Relaxed structures: amorphous SiO2/HfO2 with an oxide layer of 75% W and 25% Ta

Each slab has the added oxide between SiO2 below and HfO2 above. Learned potentials melted, quenched and relaxed it. DFT then relaxed only its middle, for up to 12 steps.

A slab (Hf24O119Si24Ta2W6), relaxed in r2SCAN:
175
Lattice="10.5 0 0 0 10.5 0 0 0 30" pbc="T T F"
O 4.976 3.59 5.016
O 7.311 4.863 5.068
O 5.118 6.359 5.077
O 6.064 8.851 5.128
O 5.819 0.955 5.218
O 8.28 0.032 5.349
O 8.697 2.614 5.322
O 0.345 1.408 5.395
O 3.318 1.573 5.495
Si 5.746 4.946 5.533
O 3.46 8.271 5.731
Si 4.845 2.131 5.768
O 9.864 5.05 5.826
Si 5.002 7.804 5.806
Si 6.719 10.214 5.753
Si 9.296 1.217 5.898
Si 8.514 4.124 5.88
Si 1.825 1.175 6.072
O 1.703 10.051 6.078
O 1.164 7.209 6.283
Si 2.095 8.552 6.558
Si 0.31 5.913 6.857
O 5.679 4.941 7.165
O 5.481 2.404 7.278
O 1.847 2.175 7.36
O 7.958 3.794 7.377
O 5.318 7.782 7.406
O 6.62 9.999 7.391
O 9.252 0.925 7.528
O 1.253 4.799 7.59
Si 6.4 3.652 7.849
O 9.771 6.56 7.883
O 2.117 8.838 8.157
Si 1.799 3.466 8.339
Si 5.643 9.071 8.339
O 8.858 8.914 8.557
O 4.357 10.012 8.657
Si 8.955 0.039 8.87
O 3.243 3.99 8.982
Si 9.205 7.397 9.136
Si 2.869 9.749 9.255
O 6.511 3.291 9.383
O 7.928 6.492 9.546
O 0.863 2.911 9.559
O 7.599 0.434 9.705
O 2.262 0.682 9.683
O 5.995 8.474 9.778
O 10.197 0.452 9.851
O 5.43 5.751 9.859
Si 4.032 4.874 10.129
Si 0.927 1.425 10.233
O 3.051 6.119 10.477
O 10.178 7.457 10.451
Si 6.849 6.036 10.647
O 2.708 8.838 10.552
Si 6.256 3.391 10.964
O 4.681 3.753 11.159
Si 7.187 0.507 11.281
O 7.179 4.648 11.447
Si 2.936 7.468 11.357
Si 5.756 8.412 11.393
O 6.678 1.997 11.637
O 6.81 7.233 11.766
O 6.032 9.956 11.799
O 1.008 1.701 11.866
O 2.386 4.134 12.037
Si 0.023 7.302 12.043
O 4.375 7.835 12.043
O 8.515 0.076 12.061
O 1.632 7.242 12.283
O 9.785 5.981 12.691
O 10.027 8.607 12.843
W 1.787 2.941 13.078
Si 8.975 9.697 13.337
O 3.14 2.25 13.982
O 8.976 3.156 13.96
O 7.698 9.052 14.098
O 0.767 3.932 14.197
O 9.681 0.35 14.284
O 7.046 1.249 14.348
Ta 9.603 5.163 14.414
W 8.624 1.758 14.996
O 7.852 5.304 15.037
O 4.635 0.192 15.074
O 10.474 6.62 15.217
Hf 6.513 9.958 15.386
O 5.112 3.417 15.583
W 4.254 1.809 15.917
O 8.088 0.271 16.427
O 10.102 2.024 16.367
O 7.848 2.862 16.374
Hf 6.517 4.58 16.488
O 2.704 1.956 16.607
O 9.925 4.668 16.591
O 5.822 6.31 17.011
O 6.592 8.847 16.99
Ta -0.001 6.457 17.174
O 5.214 1.293 17.397
O 9.427 8.035 17.371
O 1.737 6.496 17.593
W 9.443 3.071 17.674
Hf 8.472 9.563 17.985
O 0.232 0.145 18.121
O 7.912 4.351 18.241
O 5.444 3.86 18.271
Hf 5.593 7.671 18.43
O 0.498 3.339 18.644
O 8.831 1.856 18.879
O 10.226 5.995 19.109
O 4.496 9.592 19.107
O 3.852 7.035 19.228
O 1.455 8.58 19.174
O 7.085 8.893 19.337
Hf 4.922 1.057 19.479
W 6.492 4.08 19.702
O 6.169 5.983 19.674
W 0.613 10.079 19.733
O 3.276 2.031 19.8
Hf 1.716 6.687 19.781
O 6.588 2.212 19.966
O 9.452 9.405 20.044
Hf 1.642 3.08 20.252
O 2.632 4.853 20.319
O 0.223 1.338 20.701
O 8.131 4.094 20.795
Hf 4.384 5.977 20.948
O 2.14 10.269 20.872
Hf 8.823 2.116 21.019
Hf 9.379 5.813 20.998
Hf 3.786 9.105 20.991
O 5.311 0.104 21.32
O 5.402 4.167 21.266
Hf 7.512 9.062 21.278
O 0.168 3.926 21.438
O 0.399 7.048 21.363
O 8.157 7.243 21.365
O 2.882 7.345 21.417
O 8.043 0.47 21.53
O 5.491 7.735 21.459
O 4.169 2.196 23.091
O 9.42 2.191 23.09
O 4.172 5.688 23.085
O 9.419 5.693 23.085
O 4.169 9.205 23.083
O 9.418 9.204 23.081
O 1.445 2.194 23.289
O 6.695 2.19 23.279
O 1.442 5.691 23.282
O 6.693 5.686 23.286
O 1.442 9.195 23.279
O 6.692 9.19 23.283
Hf 0.326 0.444 23.574
Hf 5.576 0.441 23.571
Hf 0.328 3.94 23.577
Hf 5.577 3.937 23.576
Hf 0.329 7.444 23.569
Hf 5.582 7.439 23.573
Hf 2.913 2.192 24.677
Hf 8.16 2.188 24.672
Hf 2.914 5.691 24.668
Hf 8.165 5.687 24.671
Hf 2.913 9.195 24.666
Hf 8.165 9.192 24.668
O 4.202 0.444 25.045
O 9.451 0.44 25.046
O 4.204 3.942 25.049
O 9.452 3.942 25.045
O 4.206 7.444 25.038
O 9.456 7.445 25.038
O 1.76 0.441 25.1
O 7.009 0.441 25.097
O 1.764 3.945 25.103
O 7.012 3.936 25.101
O 1.767 7.443 25.091
O 7.018 7.438 25.097

A slab (Hf24O119Si24Ta2W6), relaxed in r2SCAN:
175
Lattice="10.5 0 0 0 10.5 0 0 0 32" pbc="T T F"
O 4.485 0.013 5.427
O 4.401 7.62 5.489
O 4.502 2.638 5.973
Si 3.951 9.093 6.025
O 2.312 8.982 6.067
O 3.802 5.15 6.169
Si 5.057 1.201 6.424
O 6.688 1.162 6.589
O 2.048 3.235 6.801
Si 3.596 3.694 6.817
Si 4.222 6.594 6.77
O 0.42 6.954 7.204
Si 1.615 8.083 7.276
O 10.227 4.294 7.426
O 8.996 0.065 7.476
O 5.656 6.439 7.512
O 4.698 9.013 7.489
O 8.428 6.353 7.702
O 2.917 7.122 7.685
Si 7.608 0.792 7.905
O 4.47 0.941 7.941
Si 0.862 3.185 7.901
Si 9.959 5.845 7.943
O 0.477 1.61 8.084
O 0.916 9.347 8.077
Si 10.395 0.1 8.338
O 4.059 3.789 8.365
Si 6.963 6.134 8.404
Si 5.059 10.08 8.637
O 6.933 4.547 8.695
O 8.03 2.126 8.776
O 6.671 10.283 8.804
O 1.39 3.783 9.328
O 10.266 5.868 9.54
Si 3.006 3.561 9.619
Si 7.497 3.385 9.652
O 6.958 6.957 9.813
O 10.014 10.435 9.903
O 4.527 9.589 10.05
O 2.896 2.042 10.171
O 8.811 3.844 10.465
O 6.253 3.114 10.671
O 3.768 4.337 10.82
Si 9.742 5.098 10.877
Si 7.709 7.298 11.221
O 8.397 8.746 11.16
Si 9.782 9.619 11.285
O 0.498 8.56 11.542
Si 3.895 9.466 11.528
O 2.674 0.033 11.599
Si 5.036 3.639 11.586
O 8.828 6.201 11.624
Si 2.864 1.603 11.716
O 3.139 8.039 11.662
O 0.374 4.563 11.9
O 4.402 2.198 12.216
O 6.617 7.14 12.44
O 9.651 0.173 12.483
Si 1.714 8.036 12.464
O 5.437 4.708 12.698
O 4.873 9.976 12.694
O 6.883 1.11 12.762
O 1.858 2.087 12.867
O 1.385 6.586 13.059
Si 0.914 5.089 13.35
O 1.954 8.948 13.771
Hf 8.468 0.923 13.865
Ta 5.342 0.971 13.876
O 2.247 4.317 13.932
W 6.152 6.021 13.899
O 7.656 4.891 13.978
O 9.193 2.713 14.057
Si 2.309 2.708 14.328
O 4.628 6.967 14.351
O 10.228 5.019 14.458
O 8.253 9.51 14.604
O 3.77 1.986 14.663
Si 8.877 4.117 14.753
O 7.25 7.117 15.125
O 6.713 1.629 15.188
O 4.99 10.175 15.229
O 5.326 4.965 15.346
Si 1.657 8.597 15.318
O 0.032 8.392 15.369
O 1.33 2.488 15.57
W 8.684 8.153 15.693
O 2.477 7.264 15.839
O 2.169 9.96 16.044
W 3.934 6.026 16.059
O 8.364 3.912 16.286
Ta 3.837 0.186 16.634
O 9.461 6.453 16.556
O 8.976 0.888 16.771
O 3.079 4.639 16.808
Hf 7.247 2.18 17.155
O 8.299 8.863 17.214
O 3.255 1.857 17.442
O 4.843 6.731 17.366
Hf 1.364 2.814 17.567
O 5.757 0.821 17.681
O 5.969 3.542 17.688
O 10.182 3.793 17.922
W 9.22 5.36 17.938
O 4.04 9.408 17.876
O 0.303 9.037 17.998
W 9.864 10.473 18.141
O 0.672 1.197 18.479
O 7.549 5.646 18.465
Hf 4.308 3.264 18.627
O 2.217 3.606 19.233
O 10.227 6.046 19.212
Hf 5.249 10.263 19.345
O 7.951 2.184 19.374
Hf 5.797 6.508 19.369
O 6.367 8.532 19.437
O 4.286 5.069 19.542
O 8.938 10.36 19.642
O 4.453 1.842 19.988
O 3.439 9.985 20.358
O 2.114 6.838 20.545
O 8.948 7.846 20.492
O 6.591 0.229 20.768
Hf 2.493 4.863 20.837
O 4.68 7.454 20.883
O 6.654 5.796 20.959
W 8.212 1.467 21.063
Hf 0.089 7.057 21.124
Hf 7.565 8.929 21.222
Hf 3.237 1.204 21.543
Hf 3.109 8.428 21.637
O 9.777 2.185 21.727
O 0.594 5.287 21.968
O 2.106 3.063 22.065
O 8.699 10.375 22.093
O 7.119 2.343 22.156
O 4.003 4.919 22.193
O 1.086 8.518 22.164
Hf 5.524 6.344 22.438
O 1.636 0.574 22.692
O 4.41 2.103 22.834
O 3.907 10.065 22.788
O 6.89 7.955 22.856
O 9.59 7.205 23.113
O 3.825 7.424 23.335
Hf 0.506 2.041 23.404
Hf 3.322 3.722 23.788
Hf 6.057 1.853 23.977
Hf 0.234 5.588 24.003
Hf 0.114 9.019 23.964
O 6.586 5.741 24.051
O 6.778 10.47 24.123
O 2.233 5.34 24.268
Hf 3.137 0.249 24.503
O 10.326 3.674 24.549
O 10.285 0.506 24.645
Hf 7.999 7.293 24.584
O 2.384 2.178 24.675
O 7.806 2.381 24.841
O 5.018 3.801 24.777
O 1.851 9.305 24.806
O 0.765 7.215 25.054
Hf 2.856 7.373 25.058
O 8.941 8.972 25.201
O 4.853 0.992 25.327
O 9.062 5.714 25.29
Hf 5.892 9.557 25.74
Hf 8.575 0.63 25.761
Hf 5.66 5.515 25.8
O 3.973 9.106 25.758
O 6.458 7.585 25.91
Hf 8.699 3.757 25.975
O 3.906 6.246 26.302
O 7.045 4.516 26.774
O 9.297 2.102 26.88
O 7.132 10.438 26.93

A slab (Hf24O119Si24Ta2W6), relaxed in r2SCAN:
175
Lattice="10.5 0 0 0 10.5 0 0 0 31" pbc="T T F"
O 0.985 2.749 5.484
O 1.237 5.369 5.61
O 4.037 5.784 5.681
O 2.299 7.861 5.835
O 2.121 0.061 5.858
O 10.129 0.573 5.858
O 9.185 4.072 6.066
Si 1.067 1.28 6.193
O 7.373 2.01 6.246
Si 0.334 4.105 6.181
O 6.572 4.59 6.169
Si 2.515 6.272 6.158
O 6.233 7.219 6.229
O 8.583 8.67 6.163
Si 5.492 5.781 6.495
Si 7.741 3.559 6.697
Si 1.964 9.177 6.733
O 6.373 9.893 6.702
Si 9.562 9.841 6.771
Si 7.108 8.425 6.862
Si 7.122 0.737 7.261
O 0.416 9.106 7.283
O 8.574 0.166 7.788
O 1.441 1.63 7.762
O 0.587 4.054 7.782
O 2.531 6.176 7.776
O 5.068 5.57 8.056
O 2.905 9.26 8.059
O 3.155 3.699 8.326
O 7.752 3.458 8.353
O 7.347 8.009 8.421
O 6.284 1.317 8.517
Si 1.657 3.068 8.498
Si 3.575 5.255 8.61
Si 7.094 2.445 9.42
O 4.802 8.059 9.435
Si 3.48 9.042 9.535
Si 6.42 8.274 9.733
O 1.376 3.042 10.085
O 3.152 5.302 10.19
O 6.558 9.83 10.223
O 8.266 1.734 10.337
O 4.015 10.352 10.344
O 6.147 3.285 10.402
O 2.191 8.521 10.363
O 10.226 9.771 10.766
O 6.912 7.427 11.022
O 0.484 5.128 11.237
Si 5.361 10.282 11.27
O 3.751 3.117 11.382
W 2.163 4.121 11.438
Si 1.105 9.075 11.421
W 9.093 0.545 11.525
Si 5.287 2.812 11.696
O 5.646 1.242 11.873
O 0.602 7.747 12.178
O 5.293 9.045 12.335
O 1.672 10.263 12.326
Si 0.734 6.176 12.465
Si 6.238 7.707 12.5
O 10.09 1.406 12.633
O 7.992 10.268 12.575
O 1.688 2.83 12.732
O 2.286 5.575 12.707
O 5.389 6.357 12.777
O 5.6 3.679 13.002
O 3.56 0.97 13.55
W 1.891 1.133 13.705
O 10.275 5.852 13.703
O 7.255 7.867 13.74
Si 5.614 5.102 13.765
O 7.099 5.134 14.414
O 1.137 10.196 14.839
O 4.424 5.243 14.871
O 9.607 8.542 14.948
O 1.523 7.508 15.032
O 9.474 3.919 15.095
Si 0.085 5.131 15.121
O 7.183 2.643 15.246
O 1.686 4.917 15.244
O 1.988 2.045 15.32
O 3.932 7.973 15.285
Si 7.884 4.126 15.404
Ta 7.748 8.663 15.417
Si 0.62 8.789 15.443
W 3.002 6.336 15.492
O 5.968 9.405 15.608
O 8.326 10.438 16.13
Si 4.454 9.257 16.214
O 3.554 0.101 16.277
O 10.204 5.999 16.439
W 7.348 1.398 16.615
O 7.668 4.686 16.893
O 7.819 7.593 16.911
Ta 2.634 1.716 17.133
O 0.591 8.755 17.131
O 3.098 6.238 17.165
O 5.847 0.955 17.251
O 3.962 2.858 17.605
O 1.125 2.658 17.74
O 4.45 8.654 17.71
Hf 8.854 5.983 17.767
O 8.161 2.26 17.894
O 1.993 0.047 18.354
W 1.013 9.193 18.899
O 9.524 4.59 19.2
O 9.684 9.711 19.322
O 9.428 7.151 19.383
O 2.22 7.945 19.391
O 6.186 4.475 19.454
O 2.635 4.631 19.491
O 6.365 9.708 19.536
O 6.366 7.195 19.578
Hf 4.746 8.462 19.594
O 2.716 2.044 19.655
O 6.12 2.026 19.661
Hf 0.955 3.252 19.682
Hf 4.411 3.366 19.719
O 9.717 2.09 19.798
Hf 7.876 3.204 19.846
Hf 7.988 8.551 19.979
O 1.105 10.005 20.756
O 4.267 10.015 20.823
Hf 6.171 0.644 21.042
Hf 6.156 5.777 21.039
Hf 2.546 5.952 21.035
Hf 9.778 0.614 21.066
Hf 2.716 0.751 21.149
Hf 9.708 5.899 21.057
O 0.814 4.67 21.188
O 4.389 4.729 21.268
O 7.957 4.732 21.262
O 4.314 7.238 21.294
O 8.046 10.016 21.344
O 4.434 1.997 21.547
O 7.87 1.992 21.52
O 0.976 1.962 21.554
O 0.879 7.139 21.561
O 7.984 7.29 21.565
O 2.662 0.824 23.183
O 6.171 0.827 23.181
O 9.672 0.827 23.177
O 2.66 6.076 23.185
O 6.169 6.081 23.181
O 9.666 6.08 23.188
O 2.665 3.348 23.383
O 6.167 3.352 23.373
O 9.666 3.354 23.375
O 2.675 8.601 23.38
O 6.174 8.604 23.372
O 9.677 8.602 23.38
Hf 0.913 2.234 23.666
Hf 4.417 2.236 23.669
Hf 7.919 2.236 23.662
Hf 0.923 7.484 23.674
Hf 4.423 7.487 23.667
Hf 7.923 7.487 23.668
Hf 2.665 4.819 24.768
Hf 6.168 4.821 24.762
Hf 9.666 4.82 24.768
Hf 2.675 10.07 24.769
Hf 6.176 10.069 24.764
Hf 9.677 10.072 24.764
O 0.918 0.858 25.138
O 4.42 0.861 25.137
O 7.928 0.861 25.132
O 0.917 6.109 25.145
O 4.416 6.111 25.135
O 7.914 6.113 25.14
O 0.912 3.667 25.195
O 4.42 3.671 25.194
O 7.915 3.67 25.191
O 0.928 8.917 25.201
O 4.43 8.919 25.195
O 7.923 8.92 25.193

A slab (Hf24O119Si24Ta2W6), relaxed in r2SCAN:
175
Lattice="10.5 0 0 0 10.5 0 0 0 30" pbc="T T F"
O 5.09 1.649 5.024
O 2.459 2.173 5.039
O 3.092 10.142 5.006
O 7.808 2.2 5.288
O 2.63 7.328 5.313
Si 3.602 1.123 5.509
O 6.095 4.151 5.55
O 10.441 2.784 5.603
Si 6.279 2.517 5.74
O 2.141 4.635 5.697
O 9.418 0.23 5.767
O 0.182 6.115 5.759
Si 1.507 3.139 5.936
Si 3.26 8.761 5.856
Si 9.194 1.832 6.065
Si 1.749 6.162 6.089
O 4.846 8.746 6.08
O 8.343 5.433 6.196
O 9.32 8.074 6.323
Si 6.777 5.261 6.54
O 6.265 6.781 6.496
O 7.219 9.412 6.618
Si 9.443 6.507 6.695
Si 8.832 9.543 6.719
Si 6.088 8.315 6.986
O 3.617 1.126 7.14
O 6.202 2.205 7.339
O 2.619 8.9 7.334
O 1.699 2.822 7.531
O 8.988 1.961 7.69
O 1.749 6.509 7.696
O 6.53 4.688 8.04
Si 3.077 2.262 8.167
O 9.324 9.931 8.218
O 4.138 3.494 8.267
O 9.465 6.393 8.326
Si 5.746 3.326 8.417
Si 2.61 7.685 8.408
O 5.972 8.357 8.618
O 3.969 6.852 8.722
Si 9.176 0.873 8.907
O 2.962 1.607 9.603
Si 5 7.645 9.654
O 1.785 8.108 9.716
O 10.48 1.117 9.834
O 6.464 3.013 9.847
O 7.888 0.895 9.919
Si 9.111 6.68 9.907
O 8.324 8.093 10.368
O 4.152 8.767 10.417
O 8.1 5.535 10.513
O 5.713 6.647 10.653
Si 7.54 2.22 10.81
O 10.477 6.582 10.763
Si 1.147 7.658 11.12
Si 3.074 1.859 11.198
Si 10.495 1.811 11.306
O 9.082 2.722 11.256
O 1.527 2.343 11.533
Si 6.847 5.889 11.473
O 4.101 3.062 11.574
O 3.891 0.516 11.676
O 6.18 9.38 11.722
Si 7.611 8.628 11.756
Si 4.538 9.546 11.774
O 0.556 8.927 11.875
O 6.619 2.127 12.153
O 6.134 4.686 12.195
O 2.233 6.957 12.166
Si 5.45 3.24 12.476
O 10.356 0.859 12.611
O 7.389 7.09 12.553
O 8.494 9.612 12.642
O 3.94 8.786 13.056
W 10.218 9.715 13.492
O 2.811 1.35 13.88
W 2.597 7.617 13.9
O 4.974 3.26 14.014
O 8.028 4.844 14.054
O 9.566 7.948 14.085
O 1.557 9.02 14.282
O 1.454 6.388 14.665
Ta 8.359 6.711 14.662
Ta 3.602 2.36 15.037
O 9.998 10.422 15.029
O 3.9 7.147 15.089
O 7.524 2.347 15.218
O 2.375 3.785 15.267
W 8.268 3.825 15.588
O 6.857 7.131 15.627
O 10.029 3.367 15.723
O 5.082 1.141 15.796
Hf 0.896 4.874 15.906
O 9.503 5.92 15.89
O 7.362 9.843 15.876
O 4.872 9.027 16.639
Hf 5.129 6.964 16.73
W 6.011 10.431 16.736
O 2.82 1.696 16.873
O 7.373 4.633 16.981
O 4.135 5.303 17.187
O 7.066 1.472 17.668
O 1.156 4.862 17.846
O 0.804 2.38 18.423
O 6.579 6.976 18.5
W 2.453 1.698 18.58
O 8.996 3.404 18.566
O 4.036 7.396 18.555
O 6.316 9.849 18.603
Hf 2.857 5.554 18.685
O 9.1 7.014 18.728
O 1.375 10.422 18.703
O 1.548 7.26 18.797
O 3.795 0.237 18.869
O 8.904 0.168 18.884
Hf 7.905 5.263 18.947
W 8.009 1.932 19.141
O 3.316 3.313 19.052
Hf 8.055 8.73 19.095
Hf 2.75 8.906 19.2
O 6.68 3.436 19.36
Hf 0.281 3.528 20.114
Hf 0.123 6.947 20.186
Hf 5.413 7.092 20.235
Hf 5.307 0.024 20.322
Hf 0.091 0.104 20.27
O 9.511 5.139 20.283
O 4.191 5.451 20.315
Hf 5.002 3.579 20.398
O 9.582 8.788 20.427
O 9.522 1.901 20.526
O 7.039 1.318 20.611
O 1.53 5.205 20.58
O 4.244 8.813 20.618
O 1.619 1.748 20.664
O 6.825 5.546 20.677
O 6.879 8.678 20.71
O 4.482 1.763 20.77
O 1.546 8.862 20.768
O 0.454 0.031 22.347
O 0.45 3.526 22.347
O 0.452 7.028 22.349
O 5.704 0.026 22.358
O 5.7 3.521 22.36
O 5.701 7.017 22.36
O 2.984 0.025 22.542
O 2.979 3.53 22.545
O 2.981 7.028 22.544
O 8.232 0.024 22.552
O 8.226 3.521 22.56
O 8.23 7.023 22.555
Hf 1.866 1.777 22.826
Hf 7.115 1.771 22.847
Hf 1.865 5.278 22.828
Hf 7.115 5.272 22.847
Hf 1.866 8.778 22.828
Hf 7.118 8.773 22.842
Hf 4.45 0.024 23.939
Hf 9.707 0.025 23.938
Hf 4.448 3.525 23.941
Hf 9.707 3.522 23.939
Hf 4.448 7.024 23.941
Hf 9.705 7.024 23.939
O 0.502 1.777 24.304
O 5.745 1.771 24.319
O 0.501 5.275 24.305
O 5.746 5.27 24.319
O 0.5 8.78 24.303
O 5.745 8.774 24.31
O 3.303 1.776 24.355
O 8.56 1.771 24.372
O 3.303 5.278 24.36
O 8.561 5.275 24.369
O 3.302 8.776 24.363
O 8.559 8.775 24.369

A slab (Hf24O119Si24Ta2W6), relaxed in r2SCAN:
175
Lattice="10.5 0 0 0 10.5 0 0 0 31" pbc="T T F"
O 4.387 8.602 5.484
O 2.157 7.042 5.625
O 7.006 9.18 5.65
O 1.742 9.541 5.703
O 4.971 0.527 5.895
O 9.665 8.575 5.912
Si 2.89 8.423 6.06
Si 5.517 9.542 6.201
O 5.868 2.868 6.339
O 10.315 5.756 6.304
O 10.125 0.453 6.432
O 2.182 4.626 6.364
O 7.888 6.806 6.408
O 8.047 4.34 6.509
Si 8.16 8.385 6.483
Si 0.329 9.527 6.522
O 3.144 2.26 6.647
Si 1.388 6 6.602
Si 4.702 1.822 6.806
O 0.4 2.81 6.823
Si 8.85 5.644 6.973
Si 1.938 3.24 7.127
Si 7.188 3.207 7.231
Si 9.874 1.693 7.404
O 8.286 2.009 7.386
O 3.113 8.473 7.677
O 5.635 9.435 7.815
O 1.496 6.551 8.133
O 8.072 8.752 8.078
O 0.643 9.047 8.06
O 4.987 1.571 8.398
O 8.966 5.626 8.596
Si 1.843 8.073 8.601
O 1.97 3.516 8.712
O 6.578 3.609 8.701
O 10.328 1.296 8.889
Si 6.776 9.222 8.941
Si 5.455 2.705 9.474
O 7.083 0.053 9.798
O 4.123 3.455 9.95
Si 2.584 3.014 10.103
O 6.53 8.083 10.056
Si 9.326 5.909 10.153
O 2.167 8.122 10.182
O 2.008 1.49 10.331
O 10.336 7.18 10.282
Si 0.411 1.112 10.36
O 5.939 2.064 10.85
O 0.072 10.094 10.774
O 10.162 4.748 10.93
O 8.021 6.243 11.056
Si 6.536 0.628 11.22
Si 1.101 7.51 11.232
O 2.084 3.803 11.391
Si 7.358 7.684 11.408
O 10.099 2.021 11.45
O 8.554 8.725 11.816
O 5.47 10.131 11.904
Si 0.901 4.668 11.983
O 1.624 6.192 12.076
Si 9.953 9.463 12.146
O 7.725 0.968 12.218
O 0.636 8.402 12.506
O 6.304 7.73 12.618
Si 9.148 1.51 12.687
O 3.701 8.221 12.658
Si 5.165 8.866 12.9
O 9.863 0.144 13.245
O 0.547 4.173 13.448
O 8.926 2.703 13.721
Ta 2.809 7.041 13.96
O 3.921 5.773 14.26
O 5.217 9.417 14.435
Si 9.983 3.624 14.548
O 1.136 6.561 14.871
O 9.308 4.875 15.255
O 3.088 8.335 15.338
O 7.027 6.676 15.459
O 2.687 2.542 15.559
O 0.114 2.579 15.613
O 0.032 9 15.671
O 4.884 0.998 15.98
W 4.176 9.839 15.966
O 7.027 3.975 16.178
W 0.543 7.515 16.339
O 2.433 0.071 16.389
O 7.44 0.666 16.394
W 7.889 5.551 16.388
W 1.541 1.723 16.493
Hf 6.206 2.311 17.007
O 2.281 5.167 16.958
O 9.535 6.725 16.977
O 4.698 3.843 17.279
O 10.269 0.669 17.399
O 4.85 9.111 17.389
W 8.569 0.264 17.753
O 1.446 7.836 17.838
O 8.421 8.979 17.773
O 4.627 6.542 17.946
W 3.603 5.048 18.042
O 1.826 2.415 18.103
O 7.535 5.932 18.145
O 7.926 2.197 18.232
O 5.235 1.794 18.639
Hf 8.649 7.356 19.207
Hf 4.938 8.011 19.382
O 2.634 5.935 19.535
O 8.269 0.243 19.644
O 10.316 6.124 19.559
O 3.501 3.751 19.706
O 6.869 8.218 19.891
O 3.071 8.536 19.913
O 10.127 8.658 19.863
O 5.019 10.055 19.922
O 10.245 3.36 19.976
O 6.574 3.803 19.989
Hf 1.313 7.524 20.03
Hf 1.636 2.45 20.158
Hf 8.36 2.392 20.282
Ta 5.105 2.457 20.339
O 1.328 0.565 20.455
O 4.981 6.295 20.862
O 3.521 1.574 21.035
O 8.328 6.235 21.011
O 6.523 1.469 21.163
Hf 6.674 9.899 21.228
Hf 10.16 5.019 21.256
Hf 3.26 10.048 21.271
Hf 3.2 5.182 21.363
Hf 6.661 5.205 21.425
Hf 10.149 10.083 21.374
O 9.392 1.352 21.547
O 1.383 6.247 21.649
O 1.597 3.713 21.763
O 8.401 3.849 21.847
O 1.459 8.971 21.843
O 4.888 3.858 21.896
O 8.428 9.095 21.919
O 4.952 8.977 21.976
O 3.205 4.955 23.519
O 6.707 4.952 23.518
O 10.204 4.954 23.518
O 3.212 10.2 23.514
O 6.706 10.204 23.517
O 10.213 10.205 23.514
O 3.208 2.427 23.705
O 6.703 2.426 23.709
O 10.206 2.429 23.712
O 3.206 7.675 23.715
O 6.71 7.674 23.706
O 10.202 7.678 23.713
Hf 1.456 3.544 23.998
Hf 4.955 3.546 24
Hf 8.454 3.544 24
Hf 1.455 8.791 23.997
Hf 4.959 8.792 23.999
Hf 8.455 8.794 23.997
Hf 3.208 0.956 25.096
Hf 6.705 0.958 25.101
Hf 10.207 0.956 25.098
Hf 3.203 6.206 25.105
Hf 6.706 6.208 25.102
Hf 10.201 6.206 25.103
O 1.46 2.102 25.521
O 4.953 2.107 25.528
O 8.454 2.107 25.527
O 1.453 4.91 25.474
O 4.953 4.914 25.475
O 8.454 4.914 25.473
O 1.449 7.353 25.527
O 4.958 7.355 25.526
O 8.452 7.358 25.533
O 1.46 10.161 25.469
O 4.959 10.163 25.471
O 8.46 10.167 25.466
